Relaxed structures: Fm-3m TaC(100) on R3m InGaZnO4(11-20)

10 cells of TaC(100) on 2 of InGaZnO4(11-20), with [010] along [1-10-1]; the film is strained by +1.2% and −2.1% in the plane and +0.3% along its normal. The learned potential PET-MAD placed the film on the substrate, for up to three pairs of terminations. DFT then relaxed up to 6 Å on each side of the interface, with the rest of the substrate held and the rest of the film rigid, and the same atoms of each slab alone.

The strained slab of Fm-3m TaC(100) alone (60 C and 60 Ta atoms), relaxed in r2SCAN+rVV10:
120
Lattice="1.911 8.5737 0 -11.4659 0 0 0 0 25.6" pbc="T T F"
C -5.158 0.111 7.148
C -9.553 0.969 7.148
C -2.483 1.826 7.148
C -6.878 2.683 7.148
C 0.193 3.541 7.148
C -4.203 4.398 7.148
C -8.598 5.255 7.148
C -1.527 6.113 7.148
C -5.923 6.97 7.148
C 1.148 7.828 7.148
Ta -7.356 0.54 7.344
Ta -0.285 1.397 7.344
Ta -4.68 2.255 7.344
Ta -9.075 3.112 7.344
Ta -2.005 3.97 7.344
Ta -6.4 4.827 7.344
Ta 0.67 5.684 7.344
Ta -3.725 6.542 7.344
Ta -8.12 7.399 7.344
Ta -1.049 8.256 7.344
C -7.356 0.54 9.418
C -0.285 1.397 9.418
C -4.68 2.255 9.418
C -9.076 3.112 9.418
C -2.005 3.969 9.418
C -6.4 4.827 9.418
C 0.67 5.684 9.418
C -3.725 6.541 9.418
C -8.12 7.399 9.418
C -1.05 8.256 9.418
Ta -5.158 0.111 9.475
Ta -9.553 0.969 9.475
Ta -2.483 1.826 9.475
Ta -6.878 2.683 9.475
Ta 0.192 3.541 9.475
Ta -4.203 4.398 9.475
Ta -8.598 5.255 9.475
Ta -1.527 6.113 9.475
Ta -5.923 6.97 9.475
Ta 1.148 7.827 9.475
Ta -7.356 0.541 11.635
Ta -0.285 1.398 11.635
Ta -4.68 2.256 11.635
Ta -9.075 3.113 11.635
Ta -2.005 3.97 11.635
Ta -6.4 4.828 11.635
Ta 0.671 5.685 11.635
Ta -3.725 6.542 11.635
Ta -8.12 7.4 11.635
Ta -1.049 8.257 11.635
C -5.158 0.112 11.696
C -9.553 0.97 11.696
C -2.483 1.827 11.696
C -6.878 2.684 11.696
C 0.193 3.542 11.696
C -4.203 4.399 11.696
C -8.598 5.256 11.696
C -1.527 6.114 11.696
C -5.922 6.971 11.696
C 1.148 7.829 11.696
Ta -5.158 0.112 13.912
C -7.356 0.54 13.912
Ta -9.553 0.969 13.912
C -0.285 1.397 13.912
Ta -2.482 1.826 13.912
C -4.68 2.255 13.912
Ta -6.878 2.684 13.912
C -9.075 3.112 13.912
Ta 0.193 3.541 13.912
C -2.005 3.97 13.912
Ta -4.202 4.398 13.912
C -6.4 4.827 13.912
Ta -8.598 5.256 13.912
C 0.671 5.684 13.912
Ta -1.527 6.113 13.912
C -3.725 6.542 13.912
Ta -5.922 6.97 13.912
C -8.12 7.399 13.912
Ta 1.148 7.828 13.912
C -1.049 8.257 13.912
Ta -7.356 0.54 16.086
Ta -0.286 1.397 16.086
Ta -4.681 2.255 16.086
Ta -9.076 3.112 16.086
Ta -2.006 3.969 16.086
Ta -6.401 4.827 16.086
Ta 0.67 5.684 16.086
Ta -3.725 6.541 16.086
Ta -8.121 7.399 16.086
Ta -1.05 8.256 16.086
C -5.159 0.111 16.163
C -9.555 0.969 16.163
C -2.484 1.826 16.163
C -6.879 2.683 16.163
C 0.191 3.541 16.163
C -4.204 4.398 16.163
C -8.599 5.255 16.163
C -1.528 6.113 16.163
C -5.924 6.97 16.163
C 1.147 7.828 16.163
Ta -5.155 0.114 18.223
Ta -9.551 0.972 18.223
Ta -2.48 1.829 18.223
Ta -6.875 2.687 18.223
Ta 0.195 3.544 18.223
Ta -4.2 4.401 18.223
Ta -8.595 5.259 18.223
Ta -1.525 6.116 18.223
Ta -5.92 6.973 18.223
Ta 1.151 7.831 18.223
C -7.353 0.542 18.451
C -0.283 1.399 18.451
C -4.678 2.256 18.451
C -9.073 3.114 18.451
C -2.003 3.971 18.451
C -6.398 4.829 18.451
C 0.673 5.686 18.451
C -3.723 6.543 18.451
C -8.118 7.401 18.451
C -1.047 8.258 18.451
